Relaxed surfaces of Cu3S5Zn2 (R3m)

Miller indices refer to the conventional cell with roughly a = 3.7 Å, c = 45.9 Å. A slab's termination, or an adsorbate's site, needn't be the most stable one. Unless it was free, the lattice is the bulk crystal's, which may come from another functional.

A (0001) slab (3 Cu, 5 S and 2 Zn atoms), relaxed in r2SCAN with the first 2 atoms held:
10
Lattice="3.7148 0 0 -1.8574 3.2171 0 0 0 27.0387" pbc="T T F"
S 0 2.145 12.979
Zn 0 0 13.81
S 0 0 7.195
Cu 1.857 1.072 7.747
S 1.857 1.072 9.996
Cu 0 2.145 10.716
S 0 0 16.141
Zn 1.857 1.072 16.984
S 1.857 1.072 19.342
Cu 0 2.145 19.519

A (0 1 -1 20) slab (18 Cu, 30 S and 12 Zn atoms), relaxed in r2SCAN with the first 20 atoms held:
60
Lattice="3.7148 0 0 0 26.2719 0 0 0 23.6346" pbc="T T F"
S 1.857 14.39 10.819
Cu 0 15.684 10.79
S 1.857 19.621 10.786
Zn 0 20.976 10.844
Cu 0 5.265 10.918
S 1.857 9.205 10.917
Cu 0 10.474 10.853
S 1.857 24.948 10.888
Zn 0 0.037 10.956
S 1.857 4.003 10.991
Cu 1.857 13.057 12.648
S 0 16.995 12.644
Cu 1.857 7.847 12.711
S 0 11.764 12.677
Zn 1.857 18.35 12.702
S 0 22.322 12.747
S 0 1.377 12.849
Cu 1.857 2.639 12.776
S 0 6.579 12.775
Zn 1.857 23.683 12.814
S 1.857 24.941 6.908
S 1.857 4.011 7.014
S 1.857 9.207 7.134
S 1.857 14.393 7.089
S 1.857 19.599 7.07
Cu 0 20.581 7.546
Zn 0 26.022 7.5
Cu 0 15.345 7.585
Zn 0 5.081 7.652
Cu 0 10.167 7.698
Cu 1.857 13.137 8.923
Cu 1.857 18.309 8.882
S 0 22.299 8.924
Zn 1.857 23.691 8.853
Zn 1.857 2.773 8.96
Cu 1.857 7.977 8.972
S 0 17.006 8.972
S 0 1.398 9.056
S 0 11.847 9.066
S 0 6.717 9.207
S 1.857 9.257 14.446
S 1.857 14.352 14.507
S 1.857 4.043 14.579
Cu 0 10.542 14.603
Zn 0 15.723 14.633
S 1.857 19.677 14.637
Cu 0 5.332 14.683
Zn 0 21.076 14.737
S 1.857 25.092 14.668
Cu 0 0.144 14.782
Cu 1.857 7.628 15.881
Zn 1.857 12.648 15.991
Cu 1.857 2.464 16.051
Zn 1.857 17.957 16.107
Cu 1.857 23.437 16.068
S 0 6.666 16.447
S 0 1.526 16.559
S 0 11.569 16.607
S 0 22.468 16.568
S 0 16.849 16.659

A (11-23) slab (18 Cu, 30 S and 12 Zn atoms), relaxed in r2SCAN with the first 22 atoms held:
60
Lattice="6.4342 0 0 -1.0724 15.2866 0 0 0 25.1138" pbc="T T F"
S 4.289 4.238 10.669
Cu 2.145 4.957 10.757
S 2.145 7.211 11.033
Zn 0 8.035 11.134
S 0 10.347 11.417
Zn 4.289 11.182 11.519
S 4.289 13.484 11.801
Cu 2.145 14.148 11.882
S 3.217 1.119 12.159
Cu 1.072 1.795 12.241
S 1.072 4.013 12.513
Cu 5.362 4.731 12.601
S 5.362 6.985 12.877
Zn 3.217 7.809 12.978
S 3.217 10.122 13.261
Zn 1.072 10.957 13.363
S 1.072 13.258 13.645
Cu 5.362 13.923 13.726
S 0 0.894 14.002
Cu 4.289 1.569 14.085
S 4.289 3.787 14.357
Cu 2.145 4.505 14.444
S 2.171 7.733 7.097
S -0.014 10.953 7.489
Zn 0.267 8.734 7.738
Cu 1.702 5.787 7.876
S 4.062 14.019 8.091
S 3.508 1.765 8.212
Zn 4.469 11.811 8.224
Cu 2.159 15.013 8.825
S 1.069 4.085 8.945
S 5.365 7.472 9.122
Zn 3.151 8.183 9.136
Cu 1.585 1.894 9.154
Cu 5.718 5.298 9.357
Zn 1.018 11.33 9.523
S 3.181 10.51 9.56
Cu 5.293 14.293 9.915
S 1.002 13.594 10.02
Cu 4.274 2.04 10.308
S -0.072 1.225 10.427
S 2.148 6.775 14.787
Zn -0.037 7.51 14.899
S -0.027 9.867 15.116
Zn 4.245 10.696 15.322
S 4.238 13.042 15.45
S 3.093 0.601 15.68
Cu 2.07 13.622 15.657
Cu 0.965 1.335 15.974
S 1.464 3.501 16.392
Cu 4.553 4.652 16.409
Zn 3.5 7.678 16.391
Zn 1.33 10.684 16.729
S 5.428 6.598 16.777
Cu -0.835 13.875 16.978
Cu 4.32 1.606 17.189
S 3.296 9.751 17.215
S 0.984 12.781 17.413
S 6.124 0.589 17.615
S 3.138 3.424 17.599

A (11-20) slab (18 Cu, 30 S and 12 Zn atoms), relaxed in r2SCAN:
60
Lattice="6.4342 0 0 2.1447 15.1734 0 0 0 23.4269" pbc="T T F"
S 2.201 8.216 6.81
S 6.506 11.364 6.759
S 4.254 14.444 6.906
S 6.297 2.208 7.102
S 4.115 5.16 7.192
Zn 6.702 9.208 7.373
Zn 4.563 12.28 7.386
Cu 0.218 0.115 7.548
Cu 2.249 6.189 7.637
Cu 4.426 3.095 7.657
Zn 3.2 8.949 8.748
Zn 7.452 12.102 8.733
Cu 5.234 15.06 8.817
Cu 0.978 2.902 8.875
Cu 5.347 5.886 8.882
S 5.381 8.18 8.891
S 3.188 11.295 8.892
S 7.388 14.426 8.969
S 3.088 2.158 9.057
S 1.026 5.126 9.08
S 2.182 8.187 10.732
S 6.422 11.314 10.709
S 6.366 2.187 10.781
S 4.309 5.141 10.782
Zn 6.44 8.977 10.802
Zn 4.242 12.102 10.817
S 4.224 14.436 10.763
Cu 8.494 15.074 10.817
Cu 4.24 2.9 10.868
Cu 2.185 5.91 10.867
S 3.149 2.187 12.646
Cu 1.023 2.9 12.559
S 1.092 5.141 12.645
Cu 5.402 5.91 12.56
Zn 3.223 8.977 12.625
Zn 7.459 12.102 12.61
Cu 5.277 15.074 12.61
S 5.399 8.187 12.695
S 3.205 11.314 12.718
S 7.441 14.436 12.664
S 4.243 5.126 14.347
S 6.305 2.158 14.37
Cu 2.13 5.886 14.545
S 2.163 8.18 14.536
S 6.405 11.295 14.535
S 4.171 14.426 14.458
Cu 4.195 2.902 14.552
Cu 8.451 15.06 14.61
Zn 6.417 8.949 14.679
Zn 4.235 12.102 14.694
Cu 1.209 3.095 15.77
Cu 5.466 6.189 15.79
Cu 3.435 0.115 15.879
Zn 7.78 12.28 16.041
Zn 3.485 9.208 16.054
S 0.898 5.16 16.235
S 3.08 2.208 16.325
S 7.471 14.444 16.52
S 5.418 8.216 16.617
S 3.289 11.364 16.668
